Relaxed structures from a DFT study of gaseous GeH3(NHMe); name: (methylamino)germane

They can include metastable forms and fragments. An ion may have rearranged or come apart. Learned potentials proposed many of the starting structures.

The neutral form of GeH3(NHMe) (1 C, 1 Ge, 7 H and 1 N atoms, singlet), relaxed in ωB97X-D3(BJ):
10
pbc="F F F"
Ge 0.946 1.033 -0.284
H 0.919 0.931 -1.815
H 0.051 2.22 0.14
H 2.37 1.254 0.239
C -1.024 -0.953 0.071
N 0.35 -0.574 0.379
H -1.785 -0.309 0.535
H -1.175 -0.915 -1.012
H -1.213 -1.983 0.387
H 0.561 -0.704 1.358

The cation of GeH3(NHMe) (1 C, 1 Ge, 7 H and 1 N atoms, charge +1, doublet), relaxed in ωB97X-D3(BJ):
10
pbc="F F F"
Ge 1.068 1.143 -0.382
H 1.004 0.662 -1.822
H 0.175 2.331 -0.054
H 2.426 1.119 0.295
C -1.075 -0.937 0.067
N 0.112 -0.3 0.538
H -1.868 -0.824 0.822
H -1.391 -0.53 -0.891
H -0.893 -2.02 -0.014
H 0.442 -0.646 1.441

The neutral form of GeH2(NHMe) (1 C, 1 Ge, 6 H and 1 N atoms, doublet), relaxed in ωB97X-D3(BJ):
9
pbc="F F F"
Ge -1.151 1.113 0.482
H -1.607 1.296 -0.988
H -0.782 2.477 1.116
C 0.515 -1.06 -0.386
N 0.42 0.172 0.381
H -0.061 -0.956 -1.309
H 0.137 -1.941 0.149
H 1.555 -1.253 -0.668
H 0.974 0.152 1.224

The cation of GeH2(NHMe) (1 C, 1 Ge, 6 H and 1 N atoms, charge +1, singlet), relaxed in ωB97X-D3(BJ):
9
pbc="F F F"
Ge -0.825 1.361 0.226
H -1.698 1.266 -1.004
H -0.848 2.466 1.257
C 0.504 -1.098 -0.395
N 0.305 0.075 0.47
H -0.179 -1.052 -1.244
H 0.306 -2.01 0.17
H 1.529 -1.113 -0.765
H 0.907 0.105 1.285

The anion of GeH2(NHMe) (1 C, 1 Ge, 6 H and 1 N atoms, charge -1, singlet), relaxed in ωB97X-D3(BJ):
9
pbc="F F F"
Ge -0.31 -1.78 -0.467
H -1.837 -1.294 -0.302
H -0.068 -1.772 1.147
C 0.173 1.019 0.165
N 0.391 -0.006 -0.835
H -0.906 1.163 0.292
H 0.573 0.769 1.166
H 0.602 1.99 -0.136
H 1.382 -0.089 -1.03
